Relaxed point defects in GaTi3O12Tl9 (Pm)

Each is one defect in a periodic cell, named by the atoms that it adds and removes. Nearby atoms may have rearranged, and its site needn't be the most stable one. Unless it was free, the lattice is the bulk crystal's, which may come from another functional.

Ga in place of one O atom (Ga5O47Ti12Tl36, charge +2, atomic moments summing to 0.5 μB), loosely relaxed in r2SCAN:
100
Lattice="0.0333 7.6465 -9.8726 0.0333 -7.6465 -9.8726 -12.8203 0 -0.0242" pbc="T T T"
Ga -11.706 -0.043 -19.649
O -10.613 0.006 -18.103
Tl -8.127 -0.174 -17.417
Tl -1.712 0.025 -17.157
Tl -11.416 -1.886 -16.677
O -4.054 -0.042 -16.671
Tl -11.33 1.885 -16.649
O -8.62 1.855 -15.989
O -8.728 -1.854 -15.687
O -5.621 1.876 -15.457
O -5.596 -1.81 -15.105
Ti -4.972 0.009 -15.125
Ti -7.375 1.863 -14.757
O -6.947 -3.824 -14.467
Ti -7.461 -1.907 -14.439
O -6.923 3.734 -14.359
O -7.004 0.098 -14.215
O -3.825 0.116 -13.768
O -3.819 3.76 -13.77
O -3.953 -3.815 -13.55
Tl -1.487 -3.828 -13.417
Tl -1.367 3.798 -13.419
Tl -1.305 0 -13.313
Tl -10.738 -1.905 -13
Tl -10.9 1.837 -12.928
O -8.214 -1.932 -12.775
Ga -8.069 3.52 -12.619
Tl -4.339 1.98 -12.255
Tl -4.347 5.617 -12.273
Tl -4.386 -5.763 -12.16
Tl -4.387 -1.887 -12.177
O -2.058 -5.758 -11.864
O -2.065 -1.901 -11.868
O -2.059 1.902 -11.854
O -2.045 5.716 -11.868
Tl -7.175 -3.852 -11.576
Tl -7.042 0.016 -11.641
O -10.524 -3.799 -11.197
O -10.518 0.067 -11.208
O -10.687 3.825 -11.225
Tl -6.186 3.795 -10.406
O -0.811 -3.83 -10.251
Ti -1.269 -5.742 -10.216
Ti -1.289 -1.926 -10.211
O -0.805 -0.007 -10.236
Ti -1.343 1.899 -10.166
O -0.895 3.811 -10.18
Ti -1.332 5.726 -10.179
Tl -9.181 5.667 -10.104
Tl -9.245 -1.766 -9.974
Tl -9.251 -5.899 -9.927
Tl -9.223 1.869 -9.903
Ti -11.69 -3.828 -9.815
Ga -11.76 0.013 -9.786
Ti -11.772 3.811 -9.765
O -12.12 -5.726 -9.731
O -12.148 -1.933 -9.673
O -12.225 1.931 -9.614
O -12.219 5.687 -9.592
O -2.443 -5.746 -8.868
O -2.48 -1.92 -8.883
O -2.53 1.865 -8.832
O -2.516 5.76 -8.844
Tl -4.933 -5.754 -8.397
Tl -4.951 -1.913 -8.419
O -10.626 -3.843 -8.299
O -10.616 0.012 -8.269
O -10.638 3.791 -8.302
Tl -4.949 1.854 -8.176
Tl -4.922 5.767 -8.202
Tl -8.073 -3.797 -7.624
Tl -8.108 0.032 -7.443
Tl -1.826 -0.054 -7.259
Tl -8.149 3.831 -7.323
Tl -1.926 -3.831 -7.24
Tl -1.955 3.815 -7.199
O -4.292 -3.799 -7.046
Tl -11.402 -1.893 -6.826
O -4.203 -0.055 -6.8
Tl -11.43 1.852 -6.782
O -4.334 3.809 -6.849
O -8.688 -1.953 -6.006
O -8.754 1.87 -5.873
Ga -4.984 -3.814 -5.343
O -5.67 -1.957 -5.343
Ti -5.07 -0.064 -5.209
O -5.627 1.806 -5.215
Ga -5.082 3.8 -5.164
Ti -7.514 -1.949 -4.689
Ti -7.507 1.89 -4.596
O -7.069 -0.089 -4.436
O -3.882 -0.118 -3.88
Tl -1.377 -0.008 -3.464
O -8.457 -2.267 -3.064
Tl -11.008 -1.83 -3.11
Tl -10.788 1.867 -3.077
O -8.271 1.92 -2.936
Tl -7.119 -0.037 -1.806
O -10.523 -0.104 -1.313
O -0.816 -0.018 -0.363

Ga in place of one O atom (Ga5O47Ti12Tl36, charge +4, atomic moments summing to 0.6 μB), loosely relaxed in r2SCAN:
100
Lattice="0.0333 7.6465 -9.8726 0.0333 -7.6465 -9.8726 -12.8203 0 -0.0242" pbc="T T T"
Ga -11.732 0.039 -19.578
O -10.663 0.12 -18.03
Tl -8.19 0.035 -17.247
Tl -1.856 0.027 -17.206
O -4.291 -0.053 -16.759
Tl -11.455 -1.795 -16.598
Tl -11.471 1.984 -16.594
O -8.806 2.079 -15.784
O -8.771 -1.847 -15.708
O -5.676 1.901 -15.424
Ti -5.062 0.067 -15.148
O -5.504 -1.782 -14.845
Ti -7.484 2.031 -14.614
O -6.951 -3.778 -14.494
Ti -7.494 -1.84 -14.458
O -7.051 0.112 -14.49
O -3.838 0.451 -13.825
O -3.825 3.603 -13.762
O -3.804 -3.901 -13.71
Tl -1.316 -3.858 -13.527
Tl -1.123 0.038 -13.363
Tl -1.158 3.955 -13.396
Tl -10.764 -1.807 -12.963
Tl -10.665 2.016 -12.954
O -8.133 2.19 -12.931
O -8.239 -1.854 -12.815
Ga -3.87 2.017 -12.765
Tl -4.32 -2.109 -12.288
Tl -4.279 -5.758 -12.236
Tl -4.229 5.778 -12.25
O -1.939 -1.884 -12.055
O -2.179 1.998 -11.958
O -1.92 5.86 -11.956
O -1.967 -5.713 -11.88
Tl -7.057 0.169 -11.807
Tl -7.211 -3.837 -11.609
Tl -6.907 3.796 -11.547
O -10.449 0.183 -11.193
O -10.506 -3.729 -11.139
O -10.546 3.837 -11.037
O -0.749 0.116 -10.522
Ti -1.26 -1.827 -10.359
O -0.816 3.872 -10.379
Ti -1.281 2.005 -10.28
Ti -1.275 -5.659 -10.195
O -0.861 -3.73 -10.199
Tl -4.037 0.327 -10.236
Ti -1.287 5.793 -10.227
Tl -9.19 -1.69 -10.018
Tl -9.187 5.822 -9.986
Tl -9.288 -5.823 -9.857
Tl -9.181 1.87 -9.859
Ti -11.715 -3.726 -9.789
Ga -11.744 0.096 -9.829
O -12.149 -5.627 -9.726
O -12.179 -1.818 -9.749
Ti -11.736 3.864 -9.688
O -12.272 1.99 -9.518
O -12.221 5.734 -9.547
O -2.579 -1.637 -9.151
O -2.481 1.889 -8.976
O -2.566 5.732 -8.992
O -2.501 -5.652 -8.874
Tl -4.961 -5.706 -8.451
Tl -5.217 -2.049 -8.481
Tl -5.015 5.824 -8.514
O -10.643 0.075 -8.271
O -10.734 -3.715 -8.236
O -10.702 3.844 -8.156
Tl -5.39 2.23 -8.134
Tl -8.3 -3.682 -7.462
Tl -1.934 -3.657 -7.367
Tl -8.276 3.925 -7.384
Tl -8.249 -0.07 -7.341
Tl -2.056 3.879 -7.279
Tl -1.978 -0.027 -7.246
O -4.317 -3.574 -6.962
O -4.46 -0.197 -6.979
O -4.444 4.012 -6.954
Tl -11.534 -1.761 -6.762
Tl -11.51 1.88 -6.75
O -8.714 1.872 -5.875
O -9.049 -1.894 -5.711
Ga -4.973 -4.041 -5.358
O -5.555 1.956 -5.372
Ti -4.982 0.197 -5.321
Ga -5.041 3.973 -5.211
O -6.752 -3.558 -4.788
O -6.703 -0.364 -4.713
Ti -7.429 2.004 -4.673
Ti -7.728 -1.951 -4.524
O -3.711 -0.041 -4.096
Tl -1.214 0.103 -3.555
Tl -10.714 1.868 -3.051
Tl -10.888 -1.85 -3.024
O -8.113 1.766 -3.026
O -8.355 -1.966 -2.851
Tl -7.037 0.008 -1.685
O -10.548 -0.022 -1.239
O -0.845 0.055 -0.242

Ga in place of one O atom (Ga5O47Ti12Tl36, charge -2, atomic moments summing to 0.5 μB), loosely relaxed in r2SCAN:
100
Lattice="0.0333 7.6465 -9.8726 0.0333 -7.6465 -9.8726 -12.8203 0 -0.0242" pbc="T T T"
O -10.83 0.081 -18.187
Tl -1.922 -0.075 -17.295
Tl -7.772 0.02 -16.963
O -4.297 0.018 -16.836
Tl -11.996 1.909 -16.697
Tl -11.414 -1.655 -16.499
O -8.675 -1.862 -15.563
Ga -9.41 1.928 -15.609
O -5.5 -1.866 -15.1
Ti -4.954 0.016 -15.134
O -5.507 1.88 -15.088
O -6.866 -3.839 -14.468
Ti -7.363 -1.935 -14.352
O -6.845 -0.004 -14.178
O -6.815 3.832 -14.239
Ti -7.263 1.918 -14.103
O -3.733 -3.852 -13.85
O -3.629 0.023 -13.93
O -3.709 3.814 -13.772
Tl -1.283 3.763 -13.57
Tl -1.302 -3.827 -13.543
Tl -1.166 0.064 -13.502
Tl -10.723 1.899 -13.019
Tl -10.581 -1.696 -12.894
O -8.08 -2.004 -12.667
Tl -4.255 -1.967 -12.399
O -8.032 1.952 -12.443
Tl -4.236 1.943 -12.289
O -1.887 -1.81 -12.052
O -2.01 -5.775 -12.028
O -1.873 5.676 -12.047
O -1.882 1.881 -11.946
Tl -7.21 -3.94 -11.366
Tl -6.891 -0.141 -11.418
Tl -6.968 3.975 -11.393
O -10.534 -3.661 -11.262
O -10.376 -0.042 -10.938
O -10.432 3.908 -10.837
O -0.911 -3.811 -10.359
Ti -1.326 -5.736 -10.343
Ti -1.3 -1.879 -10.321
Ti -1.314 5.677 -10.301
O -0.766 0.025 -10.167
Ti -1.265 1.911 -10.221
O -0.807 3.79 -10.232
O -12.174 -5.721 -10.058
Ti -11.777 -3.809 -9.964
Tl -9.118 1.848 -10.026
Ga -11.83 7.615 -9.911
O -12.231 -1.94 -9.742
Tl -9.229 -1.938 -9.728
Tl -9.231 5.988 -9.68
Ga -11.725 -0.007 -9.634
Ti -11.719 3.843 -9.577
O -12.276 5.704 -9.599
O -12.177 1.939 -9.466
Tl -9.348 -5.781 -9.147
O -2.601 -1.878 -9.09
O -2.639 5.665 -9.104
O -2.527 -5.727 -8.999
O -2.581 1.918 -9
Tl -4.991 -5.728 -8.495
Tl -5.117 -1.972 -8.505
Tl -5.1 1.931 -8.461
Tl -5.125 5.756 -8.492
O -10.851 -3.856 -8.39
O -10.792 -0.147 -7.995
O -10.821 3.928 -7.975
Tl -1.986 -0.039 -7.42
Tl -2.094 3.849 -7.352
Tl -2.059 -3.749 -7.342
Tl -8.269 -0.01 -7.3
Tl -8.257 3.844 -7.282
Tl -7.829 -3.789 -7.171
O -4.452 3.856 -7.091
O -4.43 -3.847 -7.027
O -4.371 -0.045 -7.046
Tl -11.44 -2.096 -6.638
Tl -11.533 1.833 -6.646
O -8.772 1.871 -5.764
O -8.712 -1.908 -5.698
O -5.574 1.865 -5.363
Ga -5.008 -3.838 -5.257
O -5.564 -1.898 -5.272
Ti -5.026 -0.016 -5.344
Ga -5.044 3.823 -5.335
Ti -7.43 1.906 -4.582
Ti -7.408 -1.895 -4.477
O -6.91 0.004 -4.457
O -3.683 0.005 -4.155
Tl -1.222 -0.018 -3.6
Tl -10.652 -2.077 -2.985
Tl -10.651 1.807 -2.884
O -8.16 1.945 -2.898
O -8.149 -1.893 -2.794
Tl -4.377 1.922 -2.565
Tl -4.276 -1.905 -2.51
Tl -7.18 0.107 -1.572
O -10.549 -0.23 -1.352
O -0.92 -0.027 -0.414

Ga in place of one Ti atom (Ga5O48Ti11Tl36, charge -1), loosely relaxed in r2SCAN:
100
Lattice="0.0333 7.6465 -9.8726 0.0333 -7.6465 -9.8726 -12.8203 0 -0.0242" pbc="T T T"
Ga -11.723 0.001 -19.578
O -10.625 0 -18.035
Tl -1.932 0.003 -17.192
Tl -8.071 0.06 -17.118
O -4.308 0.005 -16.839
Tl -11.401 -1.856 -16.569
Tl -11.287 1.869 -16.49
O -8.748 1.898 -15.795
O -8.748 -1.905 -15.679
O -5.582 -1.894 -15.185
Ti -5.031 -0.011 -15.158
O -5.608 1.865 -15.134
Ga -7.444 1.923 -14.47
O -6.893 -3.833 -14.396
Ti -7.451 -1.912 -14.436
O -6.918 3.864 -14.401
O -6.941 -0.044 -14.316
O -3.709 -0.025 -13.939
O -3.777 -3.837 -13.787
O -3.81 3.83 -13.761
Tl -1.351 -3.824 -13.476
Tl -1.372 3.82 -13.478
Tl -1.241 0.001 -13.398
Tl -10.697 -1.881 -12.87
Tl -10.593 1.865 -12.935
O -8.235 -1.981 -12.766
O -8.195 1.931 -12.747
Tl -4.302 -5.715 -12.352
Tl -4.307 -1.945 -12.339
Tl -4.317 1.921 -12.346
Tl -4.315 5.726 -12.349
O -1.963 -5.751 -11.917
O -1.956 -1.899 -11.917
O -1.957 1.892 -11.921
O -1.964 5.753 -11.919
Tl -7.073 0.04 -11.686
Tl -7.124 3.785 -11.654
Tl -7.114 -3.823 -11.571
O -10.527 -3.827 -11.052
O -10.468 0.001 -11.083
O -10.524 3.816 -11.052
Ti -1.296 -5.731 -10.214
O -0.836 -3.824 -10.212
Ti -1.292 -1.916 -10.215
O -0.781 0 -10.197
Ti -1.288 1.914 -10.223
O -0.823 3.821 -10.225
Ti -1.292 5.728 -10.22
Tl -9.177 1.817 -9.881
Tl -9.202 -5.842 -9.792
Tl -9.176 -1.825 -9.829
Tl -9.175 5.846 -9.809
Ti -11.726 -3.828 -9.695
Ga -11.744 -0.001 -9.703
Ti -11.717 3.821 -9.696
O -12.193 -5.711 -9.6
O -12.192 -1.938 -9.585
O -12.189 1.936 -9.566
O -12.191 5.708 -9.588
O -2.55 1.913 -8.955
O -2.557 -5.737 -8.945
O -2.55 -1.909 -8.945
O -2.546 5.732 -8.946
Tl -5.046 1.938 -8.453
Tl -5.062 -5.715 -8.415
Tl -5.059 -1.943 -8.428
Tl -5.052 5.712 -8.439
O -10.705 -3.828 -8.161
O -10.696 3.83 -8.152
O -10.663 -0.007 -8.142
Tl -8.119 -3.88 -7.262
Tl -2.065 -3.826 -7.259
Tl -8.144 -0.005 -7.302
Tl -1.954 0.002 -7.336
Tl -8.134 3.83 -7.311
Tl -2.046 3.821 -7.276
O -4.413 -3.836 -7.003
O -4.321 0.009 -6.99
O -4.386 3.819 -7.033
Tl -11.441 -1.878 -6.695
Tl -11.452 1.872 -6.704
O -8.781 -1.863 -5.801
O -8.757 1.889 -5.803
Ga -5.097 -3.843 -5.269
O -5.611 -1.857 -5.318
Ti -5.034 0.002 -5.309
O -5.609 1.878 -5.324
Ga -5.057 3.82 -5.298
Ti -7.479 -1.907 -4.566
Ti -7.461 1.913 -4.562
O -6.941 0.01 -4.434
O -3.716 0.012 -4.087
Tl -1.263 0 -3.518
Tl -10.722 -1.886 -2.992
Tl -10.709 1.87 -2.99
O -8.259 -1.906 -2.894
O -8.235 1.939 -2.888
Tl -7.07 -0.002 -1.73
O -10.506 0.004 -1.211
O -0.826 -0.002 -0.324

Ga in place of one Tl atom (Ga5O48Ti12Tl35, charge +2), relaxed in r2SCAN:
100
Lattice="0.0333 7.6465 -9.8726 0.0333 -7.6465 -9.8726 -12.8203 0 -0.0242" pbc="T T T"
Tl -7.929 0.015 -17.188
Tl -1.977 -0.025 -17.16
Tl -11.193 1.621 -16.978
O -4.375 -0.091 -16.815
Tl -11.306 -2.012 -16.374
O -8.64 1.893 -15.717
O -8.779 -2.01 -15.583
O -5.662 -1.974 -15.116
Ti -5.035 -0.079 -15.12
O -5.544 1.827 -15.109
Ti -7.393 1.891 -14.418
O -6.877 3.819 -14.375
Ti -7.489 -1.96 -14.326
O -6.956 -0.046 -14.316
O -6.956 -3.87 -14.066
O -3.702 -0.103 -13.922
O -3.766 3.816 -13.758
O -3.845 -3.859 -13.694
Tl -1.466 -3.804 -13.517
Tl -1.316 3.802 -13.517
Tl -1.233 -0.021 -13.376
Tl -10.64 1.973 -12.973
O -8.175 1.934 -12.754
Tl -10.702 -1.736 -12.743
O -8.242 -1.879 -12.65
Tl -4.229 1.893 -12.311
Tl -4.261 5.682 -12.334
Tl -4.336 -5.682 -12.244
Tl -4.317 -1.942 -12.248
O -1.944 5.652 -11.958
O -2.032 -5.563 -11.868
O -1.951 -1.954 -11.861
O -1.866 1.911 -11.857
Tl -7.038 0.004 -11.545
Tl -6.943 3.723 -11.527
Tl -7.132 -3.732 -11.333
Ga -9.694 -6.087 -11.17
O -10.405 0.142 -11.146
O -10.453 3.778 -11.039
O -10.311 -4.335 -10.892
Ti -1.274 5.775 -10.276
Ti -1.378 -5.724 -10.173
Ti -1.239 -1.94 -10.206
Ti -1.223 1.939 -10.159
O -11.961 -2.033 -10.057
O -0.738 -0.018 -10.099
O -0.747 3.886 -10.127
O -0.81 -3.85 -10.006
Tl -9.153 1.871 -9.881
Ga -11.705 -0.017 -9.816
Tl -9.008 5.709 -9.823
O -12.02 5.89 -9.827
O -9.876 -7.189 -9.65
Ti -11.681 -3.936 -9.69
Tl -9.229 -1.751 -9.653
Ti -11.67 3.92 -9.725
O -12.106 1.974 -9.557
O -12.274 -5.813 -9.501
O -2.529 5.804 -9.005
O -2.647 -5.806 -8.922
O -2.495 -1.893 -8.92
O -2.483 1.939 -8.9
Tl -5.097 -5.718 -8.37
Tl -5.04 -1.882 -8.402
Tl -5.025 1.924 -8.415
Tl -5.023 5.63 -8.417
O -10.76 -0.154 -8.189
O -10.754 3.937 -8.117
O -10.938 -3.783 -8.045
Tl -1.996 -0.021 -7.275
Tl -2.058 3.878 -7.252
Tl -8.191 -3.75 -7.187
Tl -2.084 -3.838 -7.237
Tl -8.148 3.676 -7.113
O -4.473 -3.808 -7.001
Tl -8.265 0.066 -7.036
Tl -11.784 1.775 -7.035
O -4.352 0.045 -6.892
O -4.402 3.788 -6.946
Tl -11.622 -1.873 -6.604
O -8.8 -1.824 -5.532
O -8.844 1.864 -5.372
O -5.767 1.901 -5.253
Ga -5.061 -3.816 -5.245
O -5.619 -1.829 -5.207
Ti -5.074 0.043 -5.208
Ga -5.108 3.783 -5.212
Ti -7.426 -1.895 -4.373
O -6.923 0.019 -4.174
Ti -7.487 1.88 -4.229
O -3.776 0.093 -3.988
Tl -11.017 2.453 -3.889
Tl -1.267 0.077 -3.439
Tl -10.594 -1.878 -3.196
O -8.128 -1.979 -2.676
O -8.275 1.813 -2.443
O -11.093 0.56 -2.14
Tl -6.734 -0.078 -1.374
O -0.896 0.036 -0.582
Ga -11.783 0.105 -0.398

Ga in place of one Tl atom (Ga5O48Ti12Tl35, charge +1, atomic moments summing to 0.4 μB), loosely relaxed in r2SCAN:
100
Lattice="0.0333 7.6465 -9.8726 0.0333 -7.6465 -9.8726 -12.8203 0 -0.0242" pbc="T T T"
Tl -8.271 0.018 -17.159
Tl -1.938 -0.041 -17.167
O -4.319 -0.098 -16.777
Tl -11.444 1.713 -16.718
Tl -11.213 -1.943 -16.353
O -8.692 1.895 -15.612
O -8.723 -2.071 -15.522
O -5.626 -1.97 -15.082
Ti -5.024 -0.076 -15.1
O -5.545 1.822 -15.104
Ti -7.389 1.881 -14.378
O -6.879 3.814 -14.38
Ti -7.442 -1.971 -14.278
O -6.929 -0.05 -14.235
O -6.904 -3.883 -14.044
O -3.701 -0.09 -13.888
O -3.813 -3.877 -13.696
O -3.78 3.815 -13.744
Tl -1.437 -3.837 -13.498
Tl -1.331 3.801 -13.511
Tl -1.228 -0.029 -13.375
Tl -10.625 1.96 -12.99
Tl -10.684 -1.724 -12.728
O -8.146 1.95 -12.703
O -8.218 -1.912 -12.605
Tl -4.233 1.9 -12.292
Tl -4.26 5.712 -12.336
Tl -4.338 -5.706 -12.237
Tl -4.299 -1.969 -12.241
O -1.937 5.667 -11.962
O -1.923 -1.968 -11.864
O -1.866 1.898 -11.864
O -2.035 -5.584 -11.841
Tl -7.019 -0.002 -11.514
Tl -6.947 3.777 -11.507
Ga -9.758 -6.088 -11.307
Tl -7.156 -3.779 -11.301
O -10.389 0.148 -11.123
O -10.484 3.729 -11.109
O -10.322 -4.333 -10.925
Ti -1.268 5.771 -10.281
Ti -1.215 -1.954 -10.203
Ti -1.231 1.928 -10.161
Ti -1.364 -5.729 -10.148
O -0.732 -0.026 -10.104
O -0.768 3.872 -10.128
O -0.783 -3.862 -10.011
O -11.956 -2.035 -10.033
Tl -9.138 1.901 -9.902
O -12.017 5.868 -9.932
O -9.838 -7.228 -9.824
Ga -11.697 -0.017 -9.803
Ti -11.672 3.91 -9.771
Tl -9.05 5.701 -9.763
Ti -11.654 -3.962 -9.68
Tl -9.231 -1.754 -9.641
O -12.121 1.968 -9.553
O -12.257 -5.825 -9.448
O -2.517 5.8 -8.996
O -2.632 -5.797 -8.896
O -2.473 -1.91 -8.916
O -2.499 1.921 -8.913
Tl -5.034 -1.909 -8.396
Tl -5.033 1.932 -8.412
Tl -5.043 5.673 -8.394
Tl -5.122 -5.759 -8.324
O -10.751 -0.141 -8.175
O -10.723 3.951 -8.198
O -10.878 -3.761 -8.061
Tl -1.991 -0.021 -7.278
Tl -2.056 3.881 -7.262
Tl -2.084 -3.851 -7.231
Tl -8.249 -3.826 -7.204
Tl -8.256 0.062 -7.071
Tl -11.761 1.834 -7.05
Tl -8.085 3.7 -7.142
O -4.466 -3.819 -6.991
O -4.35 0.033 -6.912
O -4.414 3.799 -6.949
Tl -11.596 -1.878 -6.601
O -8.797 -1.84 -5.583
O -8.814 1.901 -5.44
O -5.749 1.896 -5.283
Ga -5.065 -3.826 -5.24
O -5.615 -1.836 -5.217
Ti -5.073 0.036 -5.226
Ga -5.085 3.779 -5.206
Ti -7.432 -1.906 -4.413
Ti -7.474 1.881 -4.276
O -6.932 0.018 -4.223
O -3.779 0.094 -4.006
Tl -10.973 2.659 -4.017
Tl -1.221 0.1 -3.428
Tl -10.612 -1.856 -3.176
O -8.13 -1.97 -2.718
O -8.299 1.82 -2.519
O -11.221 0.608 -2.207
Tl -6.829 -0.077 -1.384
O -0.899 0.035 -0.534
Ga -11.775 0.112 -0.411

Ti in place of one O atom (Ga4O47Ti13Tl36, charge +2), relaxed in r2SCAN:
100
Lattice="0.0333 7.6465 -9.8726 0.0333 -7.6465 -9.8726 -12.8203 0 -0.0242" pbc="T T T"
Ga -11.67 -0.027 -19.657
O -10.649 0.026 -18.067
Tl -8.266 -0.126 -17.367
Tl -1.774 0.073 -17.25
O -4.133 0.145 -16.717
Tl -11.489 -1.839 -16.642
Tl -11.44 1.902 -16.628
O -8.898 1.851 -15.747
O -8.724 -1.867 -15.621
O -5.857 2.009 -15.486
O -5.462 -1.788 -15.129
Ti -5.011 0.081 -15.131
Ti -7.515 1.722 -14.655
O -6.808 -3.822 -14.594
Ti -7.376 -1.959 -14.455
O -6.96 -0.004 -14.291
O -3.853 0.265 -13.817
O -3.746 -3.826 -13.715
Tl -1.31 -3.826 -13.507
Tl -1.381 0.034 -13.489
O -4.863 3.821 -13.513
Tl -1.878 3.824 -13.51
Tl -10.631 -1.902 -13.017
O -7.643 2.304 -12.86
O -7.645 5.339 -12.861
O -8.059 -2.034 -12.771
Tl -11.206 1.864 -12.833
Ti -6.623 3.822 -12.806
Tl -4.309 -5.651 -12.229
Tl -4.309 -1.998 -12.232
O -1.973 -5.8 -11.99
O -1.972 -1.849 -11.994
O -1.95 1.964 -11.9
O -1.95 5.685 -11.9
Tl -4.273 1.667 -11.638
Tl -4.275 5.976 -11.637
Tl -6.951 -0.115 -11.535
Tl -7.072 -3.824 -11.375
O -10.553 0.097 -11.273
O -10.504 -3.824 -11.191
O -10.636 3.822 -11.145
O -0.778 -3.823 -10.371
Ti -1.236 -5.742 -10.313
Ti -1.236 -1.904 -10.316
O -0.76 0.011 -10.258
Tl -9.006 5.674 -10.252
Ti -1.279 1.907 -10.184
Tl -9.011 1.976 -10.244
Ti -1.28 5.74 -10.183
O -0.869 3.823 -10.088
Tl -9.22 -5.855 -9.963
Tl -9.221 -1.791 -9.966
Tl -6.291 3.816 -9.974
Ti -11.683 -3.823 -9.825
Ga -11.703 0.027 -9.787
O -12.128 -5.715 -9.725
O -12.128 -1.931 -9.726
Ti -11.73 3.823 -9.684
O -12.189 1.942 -9.598
O -12.189 5.704 -9.6
O -2.464 -5.715 -9.011
O -2.465 -1.927 -9.015
O -2.57 1.821 -8.955
O -2.572 5.825 -8.955
Tl -4.924 -5.691 -8.474
Tl -4.925 -1.954 -8.473
O -10.655 -3.823 -8.271
O -10.68 -0.025 -8.198
O -10.689 3.823 -8.183
Tl -4.989 1.789 -8.107
Tl -4.989 5.855 -8.109
Tl -8.297 0.125 -7.497
Tl -8.242 -3.822 -7.441
Tl -1.806 -3.82 -7.387
Tl -1.806 -0.073 -7.378
Tl -8.298 3.827 -7.29
Tl -1.964 3.824 -7.304
O -4.149 -3.822 -6.985
O -4.316 3.824 -6.964
Tl -11.472 -1.896 -6.756
O -4.164 -0.147 -6.84
Tl -11.52 1.84 -6.77
O -8.933 -1.848 -5.872
O -8.752 1.87 -5.755
O -5.891 -2.009 -5.61
Ga -5.146 -3.823 -5.484
Ti -5.046 -0.081 -5.255
O -5.496 1.789 -5.261
Ga -4.963 3.824 -5.247
Ti -7.55 -1.719 -4.78
Ti -7.408 1.961 -4.584
O -6.991 0.006 -4.417
O -3.887 -0.263 -3.941
Tl -1.418 -0.034 -3.619
Tl -10.665 1.896 -3.142
Tl -11.257 -1.872 -2.951
O -8.093 2.034 -2.9
Tl -6.983 0.118 -1.663
O -10.591 -0.096 -1.401
O -0.794 -0.011 -0.376

Ti in place of one O atom (Ga4O47Ti13Tl36, charge +4), loosely relaxed in r2SCAN:
100
Lattice="0.0333 7.6465 -9.8726 0.0333 -7.6465 -9.8726 -12.8203 0 -0.0242" pbc="T T T"
Ga -11.787 -0.043 -19.533
O -10.893 -0.015 -17.88
Tl -1.895 -0.093 -17.225
Tl -8.44 -0.063 -16.968
O -4.296 -0.207 -16.824
Tl -11.59 -2.004 -16.703
Tl -11.61 1.966 -16.696
Ti -4.94 -0.153 -15.165
O -5.269 1.823 -15.02
O -5.66 -2.106 -14.914
O -6.92 0.002 -14.855
O -6.89 3.813 -14.658
Ti -7.101 1.902 -14.632
O -9.307 -1.009 -14.424
O -7.801 -3.641 -14.294
Ti -7.471 -1.876 -14.3
O -3.664 -0.241 -13.917
O -3.744 -3.842 -13.608
O -3.839 3.901 -13.633
Tl -1.406 -3.982 -13.527
Tl -1.244 -0.087 -13.525
Tl -1.447 3.937 -13.525
O -8.323 1.648 -13.194
Tl -11.294 -2.464 -12.94
Ti -9.015 -0.06 -12.902
Tl -11.261 2.39 -12.924
O -7.635 -1.268 -12.512
Tl -4.297 1.889 -12.377
Tl -4.233 -1.975 -12.188
Tl -4.347 5.783 -12.188
Tl -4.352 -5.648 -12.078
O -1.871 -1.952 -11.968
O -1.953 1.83 -12.048
O -2.006 5.775 -11.922
O -2.006 -5.721 -11.818
Tl -7.215 3.774 -11.769
O -10.373 -0.079 -11.683
Tl -7.241 -3.943 -11.549
O -10.517 4.145 -11.262
O -10.464 -4.144 -11.126
Tl -6.237 -0.013 -10.573
O -11.981 1.925 -10.369
Ti -1.254 1.879 -10.386
Ti -1.245 -1.919 -10.281
O -0.809 3.792 -10.304
O -12.003 -1.964 -10.227
O -0.727 -0.008 -10.165
Ti -1.327 5.709 -10.234
Ti -1.325 -5.743 -10.135
O -0.837 -3.824 -10.071
Ga -11.646 -0.025 -10.146
Ti -11.699 3.846 -9.914
Tl -9.135 5.834 -9.898
Tl -9.219 -5.938 -9.829
Ti -11.699 -3.872 -9.81
Tl -9.194 1.903 -9.767
Tl -9.167 -1.956 -9.701
O -12.202 -5.733 -9.553
O -12.23 5.663 -9.529
O -2.472 1.905 -9.061
O -2.508 -1.857 -8.992
O -2.594 5.662 -8.987
O -2.579 -5.766 -8.854
O -10.511 0.033 -8.668
Tl -5.024 5.612 -8.493
Tl -4.868 2.091 -8.413
O -10.67 3.569 -8.412
Tl -5.019 -5.733 -8.349
O -10.73 -3.654 -8.279
Tl -4.9 -1.896 -8.288
Tl -8.033 -4.003 -7.392
Tl -1.919 0.048 -7.393
Tl -7.962 0.069 -7.352
Tl -1.849 3.778 -7.378
Tl -1.956 -3.771 -7.314
Tl -8.216 3.963 -7.27
O -4.348 -3.753 -6.967
O -4.171 3.841 -6.947
Tl -11.293 -1.742 -6.776
O -4.37 0.263 -6.838
Tl -11.387 1.759 -6.788
O -8.698 -1.894 -6.028
O -8.908 1.901 -5.95
Ga -4.955 -3.661 -5.242
O -5.536 -1.751 -5.2
Ti -5.132 0.189 -5.211
Ga -4.823 3.821 -5.243
O -5.83 2.205 -5.112
Ti -7.462 -1.849 -4.73
O -7.103 0.093 -4.728
Ti -7.707 1.995 -4.608
O -3.932 0.237 -3.89
Tl -1.415 0.053 -3.55
O -8.202 -1.923 -3.069
Tl -10.71 -1.681 -3.138
Tl -10.842 1.686 -3.018
O -8.345 1.777 -2.917
Tl -7.085 -0.032 -1.783
O -10.525 -0.049 -1.122
O -0.877 -0.023 -0.27
